Relaxed structures: Fm-3m BaO(100) on F-43m GaAs(100)

2 cells of BaO(100) on 2 of GaAs(100), with [010] along [001]; the film is strained by +2.4% and +2.4% in the plane and −1.3% along its normal. The learned potential PET-MAD placed the film on the substrate, for up to three pairs of terminations. DFT then relaxed up to 6 Å on each side of the interface, with the rest of the substrate held and the rest of the film rigid, and the same atoms of each slab alone.

The interface (16 As, 14 Ba, 16 Ga and 14 O atoms), relaxed in r2SCAN+rVV10:
60
Lattice="3.9949 3.9949 0 -3.9949 3.9949 0 0 0 53.76" pbc="T T F"
Ga -3.994 3.994 7.247
As -0.006 2.286 7.342
As -0.003 5.702 7.342
Ga 1.994 1.995 8.85
Ga 1.993 5.991 8.849
As -2 3.992 10.297
As 1.999 3.991 10.296
Ga 0 0 11.705
Ga 0 3.995 11.705
As 0 1.998 13.117
As 0 5.992 13.117
Ga -1.998 1.998 14.53
Ga 1.998 1.998 14.53
As -1.998 3.995 15.942
As 1.997 3.995 15.942
Ga 0 0 17.354
Ga 0 3.995 17.354
As 0 1.998 18.767
As 0 5.992 18.767
Ga -1.998 1.998 20.179
Ga 1.998 1.998 20.179
As -1.998 3.995 21.592
As 1.997 3.995 21.592
Ga 0 0 23.008
Ga 0 4.001 22.998
As 0 2.009 24.407
As 0 5.989 24.419
Ga -1.99 2.008 25.824
Ga 1.99 2.008 25.824
As -2.237 4.003 27.302
As 2.237 4.003 27.302
Ga 0 4.055 28.089
O 0 4.119 29.993
Ba -1.96 2.042 30.161
Ba 1.961 2.043 30.162
O 0 0.604 30.573
Ba 0.003 4.071 32.916
O -1.885 6.028 32.899
O 1.878 6.021 32.898
Ba 0.001 0.051 32.958
O 0.001 0.093 35.64
Ba -1.996 2.09 35.64
Ba 1.999 2.09 35.64
O 0.001 4.088 35.64
Ba 0.001 0.093 38.363
O -1.996 2.09 38.363
O 1.999 2.09 38.363
Ba 0.001 4.088 38.363
O 0.001 0.093 41.086
Ba -1.996 2.09 41.086
Ba 1.999 2.09 41.086
O 0.001 4.088 41.086
Ba 0.005 0.097 43.825
Ba 0.005 4.092 43.825
O -2.01 2.093 43.881
O 1.985 2.093 43.881
O -0.008 0.081 46.383
O -0.008 4.076 46.383
Ba -1.999 2.089 46.501
Ba 1.996 2.089 46.501

The strained slab of Fm-3m BaO(100) alone (14 Ba and 14 O atoms), relaxed in r2SCAN+rVV10:
28
Lattice="3.9949 3.9949 0 -3.9949 3.9949 0 0 0 30.24" pbc="T T F"
Ba -1.993 2.082 6.995
Ba 2.003 2.084 6.996
O 0.002 0.229 7.114
O 0.005 4.226 7.114
O -1.993 2.104 9.6
O 2.003 2.106 9.599
Ba 0.003 0.095 9.668
Ba 0.006 4.091 9.669
O 0.009 0.109 12.405
Ba -1.989 2.106 12.405
Ba 2.006 2.106 12.405
O 0.009 4.104 12.405
Ba 0.009 0.109 15.128
O -1.989 2.106 15.128
O 2.006 2.106 15.128
Ba 0.009 4.104 15.128
O 0.009 0.109 17.851
Ba -1.989 2.106 17.851
Ba 2.006 2.106 17.851
O 0.009 4.104 17.851
Ba 0.012 0.113 20.589
O -2.003 2.108 20.645
O 1.992 2.108 20.645
Ba 0.012 4.108 20.589
O -0.001 0.097 23.148
O -0.001 4.092 23.148
Ba -1.992 2.105 23.265
Ba 2.003 2.105 23.265

The interface (16 As, 14 Ba, 16 Ga and 14 O atoms), relaxed in r2SCAN+rVV10:
60
Lattice="3.9949 3.9949 0 -3.9949 3.9949 0 0 0 56" pbc="T T F"
As 0.002 5.972 7.607
Ga -1.498 5.989 9.392
Ga 1.494 5.989 9.399
As -1.999 3.994 10.718
As 1.998 3.991 10.72
Ga 0 0.022 12.152
Ga -0.001 3.974 12.15
As 0 1.998 13.566
As 0 5.992 13.566
Ga -1.998 1.998 14.979
Ga 1.998 1.998 14.979
As -1.998 3.995 16.391
As 1.997 3.995 16.391
Ga 0 0 17.804
Ga 0 3.995 17.804
As 0 1.998 19.216
As 0 5.992 19.216
Ga -1.998 1.998 20.628
Ga 1.998 1.998 20.628
As -1.998 3.995 22.041
As 1.997 3.995 22.041
Ga 0 0 23.453
Ga 0 3.995 23.453
As -0.004 2.007 24.815
As -0.003 5.98 24.908
Ga -1.927 2.007 26.278
Ga 1.919 2.003 26.275
As -2.047 4.005 27.716
As 2.03 4.002 27.706
Ga -0.014 7.013 28.911
Ga -0.006 4.466 29.019
As 0.082 2.432 30.397
Ba -1.953 4.566 32.083
Ba 2.038 4.572 32.073
O 0.027 2.675 32.274
O 0.039 6.91 32.272
O -1.935 4.634 34.797
O 2 4.627 34.797
Ba 0.039 6.613 34.812
Ba 0.041 2.609 34.879
O 0.038 2.633 37.548
Ba -1.959 4.631 37.548
Ba 2.036 4.631 37.548
O 0.038 6.628 37.548
Ba 0.038 2.633 40.271
O -1.959 4.631 40.271
O 2.036 4.631 40.271
Ba 0.038 6.628 40.271
O 0.038 2.633 42.994
Ba -1.959 4.631 42.994
Ba 2.036 4.631 42.994
O 0.038 6.628 42.994
Ba 0.042 2.638 45.733
Ba 0.042 6.633 45.733
O -1.974 4.633 45.788
O 2.021 4.633 45.788
O 0.029 2.622 48.291
O 0.029 6.617 48.291
Ba -1.962 4.63 48.409
Ba 2.033 4.63 48.409
